Relaxed structures from a DFT study of an O vacancy in a stack of amorphous Al2O3 between W(110) electrodes with 6.2 more O per nm²

They can include metastable forms and reference structures, such as a clean host or a free molecule. Learned potentials proposed many of the starting structures, and made any amorphous part.

A periodic cell (Al66O112W80), relaxed in r2SCAN:
258
Lattice="10.3903 0 0 -0.9665 10.9352 0 0.2203 -0.4904 27.9733" pbc="T T T"
W 0.177 5.745 0.003
W 5.213 6.971 0.038
W 5.05 9.619 0.009
W 3.159 2.243 0.125
W 0.543 2.871 0.059
W 5.67 4.177 0.087
W 2.668 7.659 0.073
W 6.554 8.01 2.149
W 8.969 10.077 2.138
W 4.621 0.49 2.202
W 1.975 1.179 2.23
W 9.669 1.891 2.183
W 7.052 2.537 2.215
W 4.355 3.242 2.236
W 1.697 3.948 2.189
W 9.431 4.627 2.167
W 6.787 5.271 2.192
W 1.461 6.673 2.196
W 9.218 7.35 2.171
W 1.231 9.399 2.175
W 6.291 10.729 2.157
W 4.121 5.967 2.253
W 3.885 8.701 2.256
W 0.74 0.158 4.434
W 8.488 0.839 4.432
W 0.501 2.897 4.447
W 8.227 3.585 4.446
W 0.25 5.631 4.431
W 7.994 6.309 4.419
W 0.007 8.375 4.424
W 7.748 9.046 4.403
W 5.089 9.724 4.438
W 5.814 1.523 4.458
W 3.16 2.196 4.461
W 5.589 4.254 4.47
W 2.919 4.942 4.461
W 5.342 6.979 4.459
W 2.663 7.684 4.466
W 2.424 10.41 4.479
W 9.21 7.345 6.628
W 6.532 8.014 6.633
W 6.303 10.774 6.634
W 4.621 0.503 6.739
W 9.683 1.886 6.696
W 7.057 2.557 6.689
W 4.363 3.224 6.705
W 1.685 3.914 6.673
W 9.445 4.618 6.695
W 6.794 5.276 6.745
W 4.121 5.971 6.712
W 1.466 6.642 6.668
W 3.861 8.704 6.71
W 1.24 9.409 6.724
W 8.963 10.106 6.675
W 1.959 1.173 6.756
W -0.059 8.322 8.77
W 7.804 9.102 8.75
W 5.267 9.738 8.787
W 8.459 0.976 8.901
W 5.749 1.547 8.92
W 3.153 2.213 8.855
W 5.613 4.155 8.89
W 2.835 4.879 8.853
W 0.148 5.717 8.909
W 7.988 6.445 8.89
W 5.34 7.113 8.897
W 2.575 7.675 8.94
W 0.741 0.212 9.049
W 0.492 2.86 9.01
W 8.232 3.682 9.004
W 2.398 10.298 9.126
O 4.444 5.226 10.153
O 1.806 6.034 10.179
O 9.288 9.469 10.216
O 6.792 0.446 10.256
O 2.144 3.452 10.294
O 10.02 1.363 10.45
O -0.301 4.205 10.365
O 6.761 6.622 10.434
O 4.212 1.163 10.453
O 2.009 -0.18 10.593
O 7.05 3.837 10.576
O 2.689 8.877 10.852
Al 4.403 8.368 10.986
Al 1.094 4.336 11.642
Al 6.926 -0.037 11.924
Al 4.293 5.312 11.883
Al 1.247 9.563 11.923
Al 8.794 9.596 11.927
O 8.626 -0.056 12.203
Al 4.077 1.066 12.242
O 4.946 6.945 12.189
Al 6.876 6.857 12.22
O 8.279 7.982 12.222
O 5.313 9.297 12.213
Al 9.785 1.509 12.321
Al 7.247 3.932 12.412
O 0.802 2.73 12.524
O 0.748 7.927 12.483
O 5.396 4.182 12.555
O 2.729 5.237 12.629
O 8.334 2.515 12.716
O 0.348 5.531 12.736
O 7.999 5.541 12.653
Al 9.481 6.737 12.798
O 5.761 0.852 12.946
O -0.273 10.291 12.861
O 2.423 10.494 12.95
O 3.514 2.491 13.174
Al 1.794 6.673 13.195
Al 5.012 8.21 13.654
O 3.237 8.01 13.826
Al 1.861 2.511 13.887
Al 4.945 3.365 14.112
O 6.459 7.245 14.099
O 9.858 1.131 14.203
O 6.801 3.601 14.308
Al 8.38 2.099 14.504
O 9.321 7.299 14.532
Al 2.489 9.489 14.45
Al 0.698 -0.147 14.728
Al 5.762 0.338 14.7
O 5.379 9.557 14.818
O 2.032 1.068 14.884
O 1.574 6.498 15.047
O 0.882 9.219 15.044
O 1.491 3.66 15.221
O 4.865 1.892 15.251
O 4.146 4.481 15.344
Al 7.741 7.306 15.305
O 7.188 1.132 15.485
O 8.98 3.45 15.512
Al 2.465 5.077 15.572
Al 0.3 7.649 15.6
O 3.298 10.537 15.614
Al 7.526 4.389 15.721
Al 3.356 1.073 16.061
Al 0.087 3.549 16.398
O 7.931 5.935 16.38
O 7.373 8.647 16.422
Al 5.661 9.07 16.503
O -0.76 10.513 16.458
Al 6.19 2.01 16.779
O 6.329 3.747 16.782
O 4.494 7.957 17.123
Al 4.663 4.223 17.15
O 0.205 5.098 17.246
O 9.806 7.76 17.164
O 2.855 5.202 17.323
Al 8.785 9.251 17.368
O 0.143 2.271 17.467
O 4.449 2.305 17.547
O 2.445 0.734 17.564
O 5.293 10.211 17.835
Al 0.555 0.693 17.916
Al 9.106 6.078 17.976
Al 3.808 6.689 18.126
O 7.22 1.699 18.176
O 5.216 5.564 18.219
O 2.396 8.273 18.36
O 8.207 10.501 18.462
Al 1.467 5.256 18.629
Al 3.838 9.33 18.582
Al 7.556 0.101 18.806
Al 3.566 1.333 18.766
O 8.254 4.517 18.754
O 7.836 6.921 19.096
Al 6.661 5.322 19.293
O 0.224 6.426 19.3
Al 7.816 2.878 19.429
Al 0.986 8.076 19.421
O 4.183 -0.12 19.603
O 2.919 6.078 19.578
O -0.058 9.412 19.582
O 0.934 1.103 19.73
O 6.111 3.571 19.777
O 0.919 4.085 19.835
O 4.569 8.302 19.905
O 3.318 2.574 19.962
Al 1.575 2.587 20.409
O 7.145 -0.307 20.511
Al 0.857 -0.309 20.824
Al 3.348 7.252 20.81
Al -0.188 5.242 20.865
Al 7.843 7.157 20.876
Al 4.84 3.183 20.972
O 6.473 5.999 21.004
O 1.771 8.027 21.067
Al 5.526 9.122 21.237
Al 8.352 0.873 21.29
Al 4.004 0.073 21.439
O 9.025 4.111 21.465
O 9.446 6.829 21.523
O 9.761 -0.202 21.808
O 3.926 4.534 21.785
O 7.154 8.526 21.817
O 2.253 0.189 21.898
O 4.829 1.604 21.877
O 1.142 5.594 22.028
O 4.023 9.672 22.116
O 1.646 2.777 22.17
O 4.336 7.136 22.267
O 6.159 3.76 22.361
Al 5.374 5.545 22.39
Al 0.701 7.352 22.37
Al 2.313 4.402 22.507
Al 7.91 3.504 22.576
O 7.6 1.726 22.667
Al 8.449 9.214 23.081
O -0.133 8.723 23.159
Al 5.892 2.036 23.285
Al 1.507 1.353 23.394
Al 3.629 8.436 23.496
O 2.128 7.29 23.726
O 5.897 5.861 24.07
O 0.009 2.172 24.215
O 2.561 4.559 24.244
O 7.58 10.44 24.174
O 5.7 0.512 24.256
O 3.073 1.66 24.267
O 8.025 3.824 24.327
O 8.118 7.808 24.308
O 0.933 -0.051 24.445
O 5.28 8.663 24.36
O 2.537 9.692 24.368
O 5.27 3.144 24.64
O -0.116 5.358 24.659
Al 0.779 9.274 24.726
Al 5.941 10.293 24.829
Al 4.059 0.328 24.906
Al 9.706 3.644 24.939
Al 1.568 6.048 24.916
Al 6.492 7.34 24.9
Al 3.528 3.256 24.985
Al 9.75 0.591 25.095
Al 6.482 4.493 25.214
Al 9.189 6.73 25.343
O 0.374 7.628 25.553
O 7.65 5.862 25.858
O 8.663 1.591 26.185
O 5.127 4.896 26.546
O 6.869 -0.336 26.605
O 4.255 0.512 26.65
O 2.759 3.032 26.552
O 2.166 5.769 26.593
O 6.333 7.94 26.632
O 1.042 9.696 26.619
O 8.78 10.214 26.555
O 10.184 3.619 26.68
W 0.225 7.874 27.73
W 8.35 2.948 27.842
W 8.632 0.37 27.874
W 3.208 4.488 27.933
W 8.209 5.788 27.894
W 8.102 8.442 27.924
W 0.879 -0.219 27.968
W 5.941 1.022 27.958
W 2.645 9.786 27.957

A periodic cell (Al66O112W80), relaxed in r2SCAN:
258
Lattice="10.3903 0 0 -0.9665 10.9352 0 0.2203 -0.4904 27.9733" pbc="T T T"
W 0.157 5.736 0.007
W 5.201 6.982 0.039
W 5.038 9.635 0.01
W 3.143 2.256 0.118
W 0.479 2.847 0.052
W 5.659 4.2 0.067
W 2.654 7.659 0.07
W 8.94 10.085 2.143
W 6.267 10.744 2.149
W 4.599 0.503 2.197
W 1.952 1.191 2.221
W 9.648 1.903 2.168
W 7.029 2.553 2.207
W 4.341 3.252 2.238
W 1.684 3.961 2.201
W 9.414 4.637 2.173
W 6.765 5.284 2.197
W 1.446 6.674 2.206
W 9.2 7.363 2.174
W 6.531 8.02 2.151
W 1.209 9.41 2.173
W 4.104 5.971 2.258
W 3.864 8.711 2.251
W 0.716 0.173 4.418
W 8.459 0.857 4.435
W 0.233 5.637 4.445
W 7.974 6.317 4.427
W -0.007 8.38 4.426
W 7.731 9.061 4.395
W 5.073 9.739 4.428
W 5.787 1.544 4.46
W 3.136 2.215 4.468
W 0.479 2.909 4.455
W 8.203 3.599 4.452
W 5.563 4.269 4.485
W 2.902 4.948 4.479
W 5.317 6.993 4.46
W 2.645 7.692 4.461
W 2.403 10.428 4.466
W 9.206 7.349 6.632
W 6.528 8.029 6.624
W 6.275 10.788 6.628
W 4.598 0.521 6.73
W 1.926 1.18 6.747
W 9.639 1.888 6.671
W 7.005 2.589 6.708
W 4.33 3.26 6.746
W 1.664 3.933 6.72
W 9.429 4.625 6.724
W 4.109 5.964 6.745
W 1.458 6.638 6.683
W 3.838 8.724 6.692
W 1.214 9.423 6.693
W 8.94 10.109 6.657
W 6.778 5.294 6.753
W 7.814 9.103 8.74
W 3.1 2.196 8.835
W 5.367 7.179 8.826
W -0.011 8.303 8.755
W 5.248 9.757 8.79
W 8.406 0.974 8.904
W 5.709 1.578 8.925
W 0.389 2.816 8.946
W 7.973 6.436 8.884
W 2.656 7.725 8.856
W 0.689 0.185 9.026
W 8.162 3.619 9.005
W 2.837 4.943 9.022
W 0.193 5.755 8.957
W 5.538 4.191 9.06
W 2.388 10.341 9.101
O 1.968 3.266 10.221
O 9.301 9.433 10.201
O 6.754 0.451 10.259
O 9.845 4.094 10.308
O 6.653 6.421 10.39
O 4.201 1.188 10.466
O 9.976 1.294 10.456
O 4.186 4.712 10.521
O 1.986 -0.175 10.557
O 6.986 3.759 10.629
O 1.597 5.655 10.556
O 2.665 8.863 10.834
Al 4.378 8.34 10.971
Al 0.809 4.256 11.511
Al 6.884 -0.021 11.936
Al 8.756 9.535 11.892
Al 1.222 9.568 11.877
Al 4.265 5.295 12.137
O 8.258 7.901 12.143
O 8.578 -0.135 12.193
Al 4.08 1.094 12.245
Al 6.844 6.776 12.18
O 4.926 6.959 12.16
O 5.227 9.335 12.204
Al 9.758 1.387 12.331
Al 7.278 3.882 12.418
O 0.72 2.702 12.536
O 0.732 7.932 12.501
O 8.321 2.441 12.707
O 8.018 5.495 12.677
O 5.511 4.286 12.757
O 0.385 5.474 12.787
Al 9.486 6.698 12.792
O -0.329 10.308 12.816
O 2.369 10.535 12.925
O 5.764 0.889 13.011
O 3.533 2.566 13.117
Al 1.761 6.683 13.238
O 3.004 5.389 13.363
Al 5.012 8.287 13.656
Al 1.889 2.595 13.819
O 3.252 8.082 13.854
O 6.439 7.281 14.063
O 9.731 1.017 14.239
Al 5.021 3.324 14.186
O 6.888 3.444 14.413
Al 2.426 9.51 14.404
Al 8.35 2.104 14.517
O 9.294 7.329 14.5
Al 0.633 -0.133 14.727
Al 5.751 0.401 14.795
O 1.939 1.116 14.818
O 5.422 9.636 14.849
O 1.527 6.596 15.046
O 0.8 9.309 15.046
O 4.748 1.88 15.232
O 1.666 3.752 15.161
Al 2.707 5.209 15.295
Al 7.714 7.357 15.263
O 9.147 3.485 15.373
O 4.399 4.425 15.519
Al 0.273 7.691 15.567
O 3.258 10.496 15.593
O 7.218 1.111 15.688
Al 7.688 4.367 15.705
Al 3.327 1.039 15.88
Al 0.238 3.696 16.259
O 7.903 5.969 16.334
O 7.457 8.741 16.36
Al 5.786 9.252 16.54
O -0.735 10.642 16.634
O 6.79 3.57 16.964
Al 5.085 4.029 17.142
O 2.76 5.52 17.111
O -0.567 7.829 17.144
Al 6.67 1.817 17.25
O 0.146 5.198 17.162
O 4.649 8.135 17.255
O 0.312 2.455 17.388
O 2.647 0.973 17.502
Al 8.813 9.293 17.456
O 4.965 2.239 17.743
Al 0.844 0.924 17.803
Al 9.146 6.212 17.888
Al 3.845 6.69 17.944
O 5.341 10.487 17.878
O 5.287 5.553 18.048
O 2.445 8.358 18.343
Al 1.495 5.355 18.443
Al 3.902 9.363 18.574
Al 3.813 1.391 18.735
O 8.004 10.08 18.732
O 7.691 1.689 18.771
O 8.359 4.76 18.785
O 7.811 7.071 18.994
Al 7.577 -0.055 19.168
Al 6.677 5.53 19.186
O 0.27 6.485 19.235
Al 1.055 8.112 19.394
O 3.032 6.096 19.459
O 4.239 -0.087 19.61
O 0.95 1.166 19.64
Al 7.922 3.277 19.57
O 0.023 9.443 19.572
O 0.966 4.127 19.676
O 6.19 3.717 19.752
O 3.404 2.662 19.863
O 4.631 8.392 19.916
Al 1.661 2.653 20.292
Al -0.192 5.191 20.67
Al 3.414 7.257 20.707
Al 0.886 -0.251 20.755
Al 7.878 7.215 20.772
O 7.133 -0.335 20.86
Al 4.877 3.277 20.931
O 6.494 6.069 20.918
O 1.806 7.934 21.041
O 8.918 3.755 21.076
Al 4.032 0.101 21.433
Al 5.467 8.94 21.424
O 9.392 6.655 21.453
O 9.883 -0.212 21.832
O 2.276 0.225 21.844
O 4.837 1.674 21.817
O 3.944 4.625 21.753
O 7.234 8.471 21.83
O 1.057 5.479 21.958
O 1.678 2.785 22.063
Al 8.237 0.254 22.171
O 4.481 7.259 22.163
O 3.957 9.681 22.163
O 6.188 3.822 22.291
Al 0.735 7.244 22.338
Al 5.433 5.6 22.351
Al 7.918 3.513 22.519
Al 2.324 4.407 22.484
O 7.561 1.786 22.596
O -0.102 8.611 23.14
Al 8.511 9.042 23.137
Al 1.542 1.358 23.323
Al 5.847 2.063 23.268
Al 3.585 8.433 23.51
O 2.198 7.191 23.63
O 7.278 10.322 23.73
O 5.938 5.871 24.028
O 5.668 0.515 24.211
O 3.103 1.669 24.21
O 8.109 3.881 24.217
O 2.567 4.552 24.211
O 0.188 2.265 24.279
O 0.936 -0.056 24.389
O 8.147 7.835 24.414
O 5.224 8.606 24.376
O 2.51 9.664 24.38
O 5.292 3.179 24.585
O -0.094 5.397 24.641
Al 0.766 9.269 24.753
Al 5.868 10.249 24.813
Al 4.032 0.317 24.9
Al 9.751 3.704 24.934
Al 1.587 6.065 24.93
Al 3.548 3.273 24.965
Al 6.506 7.306 24.951
Al 6.512 4.501 25.23
Al 10.254 0.87 25.543
Al 9.237 6.746 25.466
O 0.468 7.612 25.532
O 7.645 5.873 25.842
O 8.684 1.617 26.142
O 2.821 3.058 26.528
O 5.144 4.934 26.51
O 8.706 10.182 26.476
O 6.854 -0.327 26.56
O 4.234 0.521 26.63
O 2.182 5.759 26.586
O 6.319 7.955 26.641
O 1.021 9.719 26.597
O 10.169 3.649 26.672
W 8.59 0.369 27.839
W 8.318 2.962 27.825
W 0.246 7.892 27.786
W 0.841 -0.2 27.926
W 5.916 1.042 27.94
W 3.181 4.48 27.949
W 8.191 5.809 27.921
W 8.11 8.483 27.907
W 2.634 9.787 27.947

A periodic cell (Al66O112W80), relaxed in r2SCAN:
258
Lattice="10.3903 0 0 -0.9665 10.9352 0 0.2203 -0.4904 27.9733" pbc="T T T"
W 0.451 2.819 0.049
W 5.663 4.186 0.008
W 2.908 4.919 0.023
W 3.128 2.228 0.096
W 2.671 7.616 0.063
W 6.523 7.993 2.124
W 8.93 10.064 2.136
W 6.258 10.722 2.134
W 4.591 0.481 2.184
W 1.94 1.17 2.216
W 9.633 1.885 2.159
W 7.014 2.534 2.191
W 4.336 3.227 2.22
W 1.671 3.942 2.199
W 9.398 4.62 2.167
W 6.751 5.262 2.167
W 4.098 5.944 2.242
W 1.432 6.658 2.207
W 9.189 7.343 2.165
W 3.861 8.686 2.238
W 1.204 9.389 2.165
W 0.702 0.158 4.413
W 8.441 0.839 4.43
W 8.186 3.583 4.445
W 0.217 5.62 4.443
W 7.957 6.3 4.418
W 5.305 6.973 4.449
W -0.021 8.364 4.424
W 7.717 9.043 4.386
W 5.06 9.719 4.417
W 5.774 1.527 4.451
W 3.121 2.201 4.46
W 0.46 2.891 4.455
W 5.549 4.251 4.475
W 2.888 4.93 4.473
W 2.633 7.674 4.455
W 2.392 10.412 4.459
W 9.188 7.335 6.632
W 6.51 8.014 6.618
W 6.258 10.774 6.622
W 4.577 0.508 6.727
W 1.907 1.164 6.747
W 9.621 1.875 6.669
W 6.983 2.577 6.708
W 4.311 3.246 6.743
W 1.646 3.919 6.718
W 9.407 4.613 6.729
W 4.091 5.949 6.742
W 1.44 6.624 6.682
W 3.82 8.711 6.686
W 1.196 9.41 6.691
W 8.922 10.095 6.656
W 6.759 5.279 6.754
W 7.795 9.092 8.737
W 3.077 2.184 8.84
W 5.343 7.168 8.824
W -0.031 8.296 8.759
W 5.225 9.745 8.785
W 8.379 0.973 8.906
W 5.683 1.565 8.928
W 0.364 2.809 8.95
W 7.948 6.431 8.891
W 2.634 7.716 8.853
W 0.671 0.175 9.037
W 8.13 3.605 9.02
W 2.813 4.924 9.034
W 0.173 5.747 8.959
W 5.508 4.179 9.075
W 2.363 10.331 9.117
O 1.939 3.254 10.223
O 9.271 9.431 10.201
O 6.729 0.424 10.251
O 9.818 4.09 10.31
O 6.626 6.442 10.4
O 4.171 1.183 10.474
O 9.956 1.299 10.464
O 4.159 4.703 10.541
O 6.951 3.776 10.647
O 1.575 5.641 10.568
O 0.997 10.739 10.576
O 2.646 8.86 10.85
Al 4.349 8.32 10.971
Al 0.773 4.26 11.527
Al 6.852 -0.032 11.937
Al 1.223 9.566 11.92
Al 8.735 9.551 11.897
O 8.224 7.918 12.146
O 8.552 -0.118 12.196
Al 4.204 5.274 12.169
Al 6.803 6.795 12.191
O 4.864 6.947 12.18
O 5.214 9.314 12.193
Al 4.044 1.134 12.268
Al 9.712 1.421 12.339
Al 7.228 3.902 12.447
O 0.711 7.924 12.522
O 0.676 2.727 12.566
O 8.279 2.467 12.727
O 7.976 5.516 12.69
O 5.468 4.308 12.81
O 0.344 5.478 12.801
Al 9.45 6.713 12.798
O -0.346 10.307 12.829
O 5.74 0.897 12.989
O 2.37 10.549 12.968
O 3.458 2.621 13.089
Al 1.725 6.674 13.285
O 2.959 5.363 13.43
Al 4.96 8.293 13.661
Al 1.847 2.604 13.857
O 3.209 8.098 13.916
O 6.397 7.308 14.081
O 9.706 1.049 14.237
Al 4.975 3.382 14.272
O 6.856 3.463 14.44
Al 8.293 2.105 14.535
O 9.249 7.373 14.501
Al 2.428 9.557 14.483
Al 0.628 -0.111 14.701
Al 5.682 0.448 14.783
O 1.934 1.122 14.833
O 5.359 9.685 14.812
O 0.789 9.317 15.047
O 4.656 1.871 15.142
O 1.463 6.557 15.078
O 1.584 3.677 15.319
Al 7.674 7.353 15.276
Al 2.658 5.171 15.373
O 9.078 3.44 15.481
Al 0.249 7.713 15.543
O 7.152 1.114 15.704
O 4.321 4.37 15.66
O 3.208 10.539 15.733
Al 7.602 4.348 15.776
Al 3.274 1.117 15.996
O 7.932 5.963 16.326
Al 0.137 3.642 16.396
O 7.415 8.758 16.39
O 0.186 -0.248 16.527
Al 5.76 9.344 16.496
O 6.675 3.527 16.987
O 2.747 5.6 17.139
O -0.566 7.853 17.134
O 4.587 8.28 17.197
Al 6.575 1.785 17.297
O 0.152 5.154 17.254
Al 5.043 4.064 17.437
Al 8.815 9.325 17.373
O 2.319 1.123 17.553
O 4.801 2.016 17.633
O 10.124 2.484 17.763
O 5.397 5.817 17.838
Al 9.138 6.237 17.885
Al 3.88 6.783 17.908
O 5.462 10.531 17.911
Al 0.463 0.825 17.978
O 2.47 8.342 18.366
Al 1.56 5.423 18.484
Al 3.917 9.397 18.553
O 8.29 10.51 18.58
Al 3.625 1.336 18.719
O 8.319 4.724 18.701
O 7.674 1.794 18.805
Al 8.912 3.112 19.047
O 7.909 7.112 18.984
Al 7.696 0.043 19.14
Al 6.633 5.428 19.113
O 5.543 3.916 19.325
O 0.32 6.52 19.268
Al 1.082 8.155 19.414
O 3.106 6.092 19.455
O 4.171 -0.121 19.563
O 0.999 4.133 19.649
O 0.094 9.525 19.564
O 0.755 1.23 19.797
O 3.293 2.571 19.888
O 4.666 8.404 19.868
Al 1.612 2.659 20.384
Al -0.096 5.23 20.702
Al 3.453 7.281 20.672
Al 0.917 -0.251 20.826
Al 4.806 3.276 20.8
O 6.541 6.007 20.827
Al 7.914 7.145 20.755
O 6.284 10.54 20.787
O 9.155 3.681 20.902
O 1.849 7.964 21.049
Al 4.058 0.092 21.399
Al 5.519 8.904 21.376
O 9.421 6.615 21.485
O 4.876 1.656 21.723
O 3.975 4.586 21.775
O 7.261 8.403 21.809
O 9.908 -0.349 21.869
O 2.312 0.251 21.857
O 6.274 3.773 22.012
O 1.156 5.509 21.954
O 1.691 2.824 22.134
O 4.535 7.247 22.108
O 4.017 9.681 22.119
Al 8.276 0.203 22.152
Al 8.007 3.469 22.277
Al 5.487 5.558 22.253
Al 0.819 7.258 22.37
O 7.638 1.755 22.506
Al 2.388 4.424 22.531
Al 5.92 2.051 23.139
O -0.045 8.607 23.149
Al 8.554 9.02 23.104
Al 1.604 1.396 23.381
Al 3.636 8.441 23.485
O 2.262 7.2 23.64
O 7.294 10.29 23.71
O 6.043 5.862 23.908
O 8.183 3.891 24.005
O 5.719 0.529 24.16
O 3.182 1.715 24.207
O 2.653 4.589 24.244
O 0.22 2.258 24.293
O 5.257 8.591 24.35
O 0.999 -0.04 24.404
O 5.4 3.209 24.425
O 8.194 7.832 24.397
O 2.559 9.683 24.355
O -0.032 5.398 24.613
Al 0.816 9.275 24.755
Al 5.891 10.243 24.788
Al 4.089 0.34 24.87
Al 9.763 3.716 24.868
Al 1.639 6.068 24.946
Al 6.548 7.288 24.898
Al 3.69 3.327 24.961
Al 6.609 4.502 25.092
Al 9.288 6.74 25.436
Al 10.278 0.87 25.549
O 0.519 7.602 25.526
O 7.73 5.829 25.783
O 8.678 1.584 26.124
O 5.284 4.914 26.38
O 6.847 -0.358 26.539
O 2.944 3.068 26.505
O 8.716 10.163 26.461
O 4.243 0.497 26.612
O 10.137 3.636 26.637
O 2.164 5.721 26.614
O 6.336 7.905 26.605
O 1.034 9.698 26.599
W 8.586 0.344 27.822
W 8.312 2.944 27.793
W 0.255 7.875 27.783
W 0.842 -0.22 27.92
W 5.913 1.025 27.921
W 8.202 5.793 27.894
W 8.121 8.465 27.886
W 2.647 9.764 27.939
W 0.364 5.21 27.969
W 5.417 6.452 27.957
W 5.265 9.108 27.957
